Relaxed structures: P-3m1 MgAl2C2(0001) on P-3m1 HfS2(0001)

9 cells of MgAl2C2(0001) on 7 of HfS2(0001), with [2-1-10] along [5-4-10]; the film is strained by −4.9% and −4.9% in the plane and +2.1% along its normal. The learned potential PET-MAD placed the film on the substrate, for up to three pairs of terminations. DFT then relaxed up to 6 Å on each side of the interface, with the rest of the substrate held and the rest of the film rigid, and the same atoms of each slab alone.

The interface (72 Al, 72 C, 28 Hf, 36 Mg and 56 S atoms), relaxed in r2SCAN+rVV10:
264
Lattice="-1.8149 9.4306 0 -7.2596 -6.287 0 0 0 60.48" pbc="T T F"
S -7.261 -2.104 7.823
S -3.632 -2.104 7.823
S -5.446 1.04 7.823
S -1.817 1.04 7.823
S -7.261 4.183 7.823
S -3.631 4.183 7.823
S -1.817 7.327 7.823
Hf -5.45 -3.157 9.258
Hf -7.265 -0.014 9.258
Hf -3.635 -0.014 9.258
Hf -5.45 3.13 9.258
Hf -1.82 3.13 9.258
Hf -3.635 6.273 9.258
Hf -1.82 9.417 9.258
S -7.263 -4.199 10.693
S -5.448 -1.055 10.693
S -1.818 -1.055 10.693
S -7.263 2.088 10.693
S -3.633 2.088 10.693
S -5.448 5.232 10.693
S -1.818 5.232 10.693
S -7.26 -2.096 13.704
S -3.63 -2.096 13.704
S -5.445 1.048 13.704
S -1.815 1.048 13.704
S -7.26 4.191 13.704
S -3.63 4.191 13.704
S -1.815 7.335 13.704
Hf -5.445 -3.143 15.14
Hf -7.26 0 15.14
Hf -3.63 0 15.14
Hf 0 0 15.14
Hf -5.445 3.143 15.14
Hf -1.815 3.144 15.14
Hf -3.63 6.287 15.14
S -7.26 -4.191 16.576
S -5.445 -1.048 16.576
S -1.815 -1.048 16.576
S -7.26 2.096 16.576
S -3.63 2.096 16.576
S -5.445 5.239 16.576
S -1.815 5.239 16.576
S -7.26 -2.096 19.589
S -3.63 -2.096 19.589
S -5.445 1.048 19.589
S -1.815 1.048 19.589
S -7.26 4.191 19.589
S -3.63 4.191 19.589
S -1.815 7.335 19.589
Hf -5.445 -3.143 21.025
Hf -7.26 0 21.025
Hf -3.63 0 21.025
Hf 0 0 21.025
Hf -5.445 3.143 21.025
Hf -1.815 3.144 21.025
Hf -3.63 6.287 21.025
S -7.26 -4.191 22.461
S -5.445 -1.048 22.461
S -1.815 -1.048 22.461
S -7.26 2.096 22.461
S -3.63 2.096 22.461
S -5.445 5.239 22.461
S -1.815 5.239 22.461
S -7.286 -2.073 25.343
S -7.266 4.21 25.348
S -3.632 4.234 25.349
S -1.814 7.357 25.346
S -3.638 -2.041 25.375
S -5.432 1.064 25.37
S -1.84 1.058 25.376
Hf -7.257 -6.279 26.769
Hf -5.463 -3.131 26.753
Hf -7.257 0.01 26.76
Hf -3.64 0.018 26.827
Hf -5.445 3.168 26.76
Hf -1.83 3.151 26.762
Hf -3.635 6.316 26.764
S -7.285 -4.173 28.257
S -5.481 -1.086 28.278
S -1.756 -1.028 28.282
S -7.237 2.08 28.27
S -3.663 2.147 28.27
S -5.449 5.281 28.254
S -1.824 5.263 28.269
Al -1.875 5.375 30.79
Al -6.091 -1.908 30.851
Al -6.743 1.241 30.852
Al -1.236 2.228 30.89
Al -4.277 3.255 30.895
Al -7.33 4.339 30.933
Al -4.927 6.395 30.885
Al -2.533 8.514 30.865
Al -3.695 0.151 30.97
C -7.911 -2.303 31.426
C -8.558 0.83 31.423
C -3.686 5.006 31.436
C -7.331 -5.489 31.48
C -4.933 -3.344 31.475
C -2.523 -1.294 31.501
C -5.531 -0.165 31.48
C -3.051 1.875 31.518
C -6.103 2.948 31.482
Mg -7.344 -0.56 32.937
Mg -3.09 6.74 32.947
Mg -6.72 -3.69 32.978
Mg -4.313 -1.635 32.989
Mg -1.87 0.477 32.995
Mg -4.933 1.535 32.992
Mg -7.957 2.562 32.971
Mg -2.471 3.63 32.957
Mg -5.505 4.655 32.984
C -6.12 -1.974 34.573
C -3.703 0.123 34.588
C -6.73 1.174 34.573
C -1.278 2.222 34.579
C -4.311 3.267 34.579
C -7.332 4.316 34.578
C -1.887 5.362 34.56
C -4.912 6.406 34.575
C -2.491 8.508 34.576
Al -2.491 -1.279 35.05
Al -8.545 0.819 35.05
Al -3.097 1.871 35.05
Al -7.329 -5.464 35.057
Al -4.912 -3.373 35.059
Al -7.936 -2.318 35.052
Al -5.522 -0.227 35.051
Al -6.127 2.918 35.058
Al -3.7 5.011 35.052
Al -6.121 -1.97 36.855
Al -3.702 0.125 36.855
Al -6.726 1.173 36.855
Al -1.282 2.221 36.855
Al -4.307 3.269 36.855
Al -7.331 4.317 36.855
Al -1.887 5.364 36.855
Al -4.912 6.412 36.855
Al -2.492 8.508 36.855
C -7.332 -5.463 37.352
C -4.912 -3.368 37.352
C -7.937 -2.32 37.352
C -2.492 -1.272 37.352
C -5.517 -0.224 37.352
C -8.542 0.824 37.352
C -3.097 1.871 37.352
C -6.122 2.919 37.352
C -3.702 5.015 37.352
Mg -6.727 -3.717 38.908
Mg -4.307 -1.621 38.908
Mg -7.332 -0.574 38.908
Mg -1.887 0.474 38.908
Mg -4.912 1.522 38.908
Mg -7.937 2.57 38.908
Mg -2.492 3.618 38.908
Mg -5.517 4.666 38.908
Mg -3.097 6.761 38.908
C -6.122 -1.97 40.463
C -3.702 0.126 40.463
C -6.727 1.174 40.463
C -1.282 2.222 40.463
C -4.307 3.27 40.463
C -7.332 4.317 40.463
C -1.887 5.365 40.463
C -4.912 6.413 40.463
C -2.492 8.509 40.463
Al -7.332 -5.463 40.962
Al -4.912 -3.367 40.962
Al -7.937 -2.319 40.962
Al -2.492 -1.271 40.962
Al -5.517 -0.223 40.962
Al -8.542 0.825 40.962
Al -3.097 1.872 40.962
Al -6.122 2.92 40.962
Al -3.702 5.016 40.962
Al -6.121 -1.97 42.737
Al -3.702 0.125 42.737
Al -6.726 1.173 42.737
Al -1.282 2.221 42.737
Al -4.307 3.269 42.737
Al -7.331 4.317 42.737
Al -1.887 5.364 42.737
Al -4.912 6.412 42.737
Al -2.492 8.508 42.737
C -7.332 -5.463 43.235
C -4.912 -3.368 43.235
C -7.937 -2.32 43.235
C -2.492 -1.272 43.235
C -5.517 -0.224 43.235
C -8.542 0.824 43.235
C -3.097 1.871 43.235
C -6.122 2.919 43.235
C -3.702 5.015 43.235
Mg -6.727 -3.717 44.791
Mg -4.307 -1.621 44.791
Mg -7.332 -0.574 44.791
Mg -1.887 0.474 44.791
Mg -4.912 1.522 44.791
Mg -7.937 2.57 44.791
Mg -2.492 3.618 44.791
Mg -5.517 4.666 44.791
Mg -3.097 6.761 44.791
C -6.122 -1.97 46.346
C -3.702 0.126 46.346
C -6.727 1.174 46.346
C -1.282 2.222 46.346
C -4.307 3.27 46.346
C -7.332 4.317 46.346
C -1.887 5.365 46.346
C -4.912 6.413 46.346
C -2.492 8.509 46.346
Al -7.332 -5.463 46.845
Al -4.912 -3.367 46.845
Al -7.937 -2.319 46.845
Al -2.492 -1.271 46.845
Al -5.517 -0.223 46.845
Al -8.542 0.825 46.845
Al -3.097 1.872 46.845
Al -6.122 2.92 46.845
Al -3.702 5.016 46.845
Al -6.122 -1.971 48.633
Al -3.702 0.125 48.633
Al -6.727 1.173 48.633
Al -1.282 2.221 48.633
Al -4.307 3.268 48.633
Al -7.332 4.316 48.633
Al -1.887 5.364 48.633
Al -4.912 6.412 48.633
Al -2.492 8.508 48.633
C -7.333 -5.464 49.118
C -4.913 -3.368 49.118
C -7.938 -2.32 49.118
C -2.493 -1.272 49.118
C -5.518 -0.224 49.118
C -8.543 0.823 49.118
C -3.098 1.871 49.118
C -6.123 2.919 49.118
C -3.703 5.015 49.118
Mg -6.727 -3.714 50.692
Mg -4.307 -1.618 50.692
Mg -7.332 -0.57 50.692
Mg -1.887 0.477 50.692
Mg -4.912 1.525 50.692
Mg -7.937 2.573 50.692
Mg -2.492 3.621 50.692
Mg -5.517 4.669 50.692
Mg -3.097 6.765 50.692
C -6.123 -1.968 52.248
C -3.703 0.128 52.248
C -6.728 1.176 52.248
C -1.283 2.224 52.248
C -4.308 3.271 52.248
C -7.333 4.319 52.248
C -1.888 5.367 52.248
C -4.913 6.415 52.248
C -2.493 8.511 52.248
Al -7.333 -5.46 52.748
Al -4.913 -3.364 52.748
Al -7.938 -2.317 52.748
Al -2.493 -1.269 52.748
Al -5.518 -0.221 52.748
Al -8.543 0.827 52.748
Al -3.098 1.875 52.748
Al -6.123 2.923 52.748
Al -3.703 5.018 52.748

The strained slab of P-3m1 MgAl2C2(0001) alone (72 Al, 72 C and 36 Mg atoms), relaxed in r2SCAN+rVV10:
180
Lattice="-1.8149 9.4306 0 -7.2596 -6.287 0 0 0 35.84" pbc="T T F"
Al -6.12 -1.965 7.031
Al -3.701 0.131 7.031
Al -6.725 1.179 7.031
Al -1.281 2.227 7.031
Al -4.305 3.275 7.031
Al -7.33 4.322 7.031
Al -1.886 5.37 7.031
Al -4.91 6.418 7.031
Al -2.49 8.514 7.031
C -7.33 -5.457 7.524
C -4.91 -3.362 7.524
C -7.935 -2.313 7.524
C -2.49 -1.266 7.524
C -5.516 -0.218 7.524
C -8.54 0.83 7.524
C -3.095 1.878 7.524
C -6.12 2.926 7.524
C -3.7 5.021 7.524
Mg -6.725 -3.71 9.075
Mg -4.306 -1.615 9.075
Mg -7.331 -0.567 9.075
Mg -1.886 0.481 9.075
Mg -4.911 1.529 9.075
Mg -7.935 2.577 9.075
Mg -2.491 3.625 9.075
Mg -5.516 4.673 9.075
Mg -3.096 6.768 9.075
C -6.121 -1.963 10.634
C -3.701 0.132 10.634
C -6.726 1.18 10.635
C -1.281 2.228 10.634
C -4.306 3.276 10.635
C -7.331 4.323 10.634
C -1.886 5.371 10.634
C -4.911 6.419 10.635
C -2.491 8.515 10.634
Al -7.331 -5.456 11.133
Al -4.911 -3.36 11.133
Al -7.936 -2.313 11.133
Al -2.491 -1.265 11.133
Al -5.516 -0.217 11.133
Al -8.541 0.831 11.133
Al -3.096 1.879 11.133
Al -6.121 2.926 11.133
Al -3.701 5.022 11.133
Al -6.12 -1.963 12.925
Al -3.7 0.133 12.925
Al -6.725 1.181 12.925
Al -1.281 2.228 12.925
Al -4.305 3.276 12.925
Al -7.33 4.324 12.925
Al -1.885 5.372 12.925
Al -4.91 6.42 12.925
Al -2.49 8.516 12.925
C -7.331 -5.456 13.423
C -4.911 -3.36 13.423
C -7.936 -2.312 13.423
C -2.491 -1.264 13.423
C -5.516 -0.217 13.423
C -8.541 0.831 13.423
C -3.096 1.879 13.423
C -6.121 2.927 13.423
C -3.701 5.022 13.423
Mg -6.726 -3.709 14.979
Mg -4.306 -1.614 14.979
Mg -7.331 -0.566 14.979
Mg -1.886 0.482 14.979
Mg -4.911 1.53 14.979
Mg -7.936 2.578 14.979
Mg -2.491 3.625 14.979
Mg -5.516 4.673 14.979
Mg -3.096 6.769 14.979
C -6.121 -1.962 16.534
C -3.701 0.134 16.534
C -6.726 1.182 16.534
C -1.281 2.229 16.534
C -4.306 3.277 16.534
C -7.331 4.325 16.534
C -1.886 5.373 16.534
C -4.911 6.421 16.534
C -2.491 8.516 16.534
Al -7.331 -5.455 17.033
Al -4.911 -3.359 17.033
Al -7.936 -2.311 17.033
Al -2.491 -1.264 17.033
Al -5.516 -0.216 17.033
Al -8.541 0.832 17.033
Al -3.096 1.88 17.033
Al -6.121 2.928 17.033
Al -3.701 5.024 17.033
Al -6.12 -1.963 18.808
Al -3.7 0.133 18.808
Al -6.725 1.181 18.808
Al -1.281 2.228 18.808
Al -4.305 3.276 18.808
Al -7.33 4.324 18.808
Al -1.885 5.372 18.808
Al -4.91 6.42 18.808
Al -2.49 8.516 18.808
C -7.331 -5.456 19.306
C -4.911 -3.36 19.306
C -7.936 -2.312 19.306
C -2.491 -1.264 19.306
C -5.516 -0.217 19.306
C -8.541 0.831 19.306
C -3.096 1.879 19.306
C -6.121 2.927 19.306
C -3.701 5.022 19.306
Mg -6.726 -3.709 20.861
Mg -4.306 -1.614 20.861
Mg -7.331 -0.566 20.861
Mg -1.886 0.482 20.861
Mg -4.911 1.53 20.861
Mg -7.936 2.578 20.861
Mg -2.491 3.625 20.861
Mg -5.516 4.673 20.861
Mg -3.096 6.769 20.861
C -6.121 -1.962 22.417
C -3.701 0.134 22.417
C -6.726 1.182 22.417
C -1.281 2.229 22.417
C -4.306 3.277 22.417
C -7.331 4.325 22.417
C -1.886 5.373 22.417
C -4.911 6.421 22.417
C -2.491 8.516 22.417
Al -7.331 -5.455 22.915
Al -4.911 -3.359 22.915
Al -7.936 -2.311 22.915
Al -2.491 -1.264 22.915
Al -5.516 -0.216 22.915
Al -8.541 0.832 22.915
Al -3.096 1.88 22.915
Al -6.121 2.928 22.915
Al -3.701 5.024 22.915
Al -6.121 -1.963 24.703
Al -3.701 0.133 24.703
Al -6.726 1.18 24.703
Al -1.281 2.228 24.703
Al -4.306 3.276 24.703
Al -7.331 4.324 24.703
Al -1.886 5.372 24.703
Al -4.911 6.42 24.703
Al -2.491 8.515 24.703
C -7.331 -5.456 25.189
C -4.912 -3.36 25.189
C -7.936 -2.312 25.189
C -2.492 -1.265 25.189
C -5.517 -0.217 25.189
C -8.541 0.831 25.189
C -3.097 1.879 25.189
C -6.122 2.927 25.189
C -3.702 5.022 25.189
Mg -6.726 -3.706 26.762
Mg -4.306 -1.611 26.762
Mg -7.331 -0.563 26.762
Mg -1.886 0.485 26.762
Mg -4.911 1.533 26.762
Mg -7.936 2.581 26.762
Mg -2.491 3.629 26.762
Mg -5.516 4.677 26.762
Mg -3.096 6.772 26.762
C -6.122 -1.96 28.318
C -3.702 0.135 28.318
C -6.727 1.183 28.318
C -1.282 2.231 28.318
C -4.307 3.279 28.318
C -7.332 4.327 28.318
C -1.887 5.375 28.318
C -4.912 6.422 28.318
C -2.492 8.518 28.318
Al -7.332 -5.452 28.818
Al -4.912 -3.357 28.818
Al -7.937 -2.309 28.818
Al -2.492 -1.261 28.818
Al -5.517 -0.213 28.818
Al -8.542 0.835 28.818
Al -3.097 1.882 28.818
Al -6.122 2.93 28.818
Al -3.702 5.026 28.818
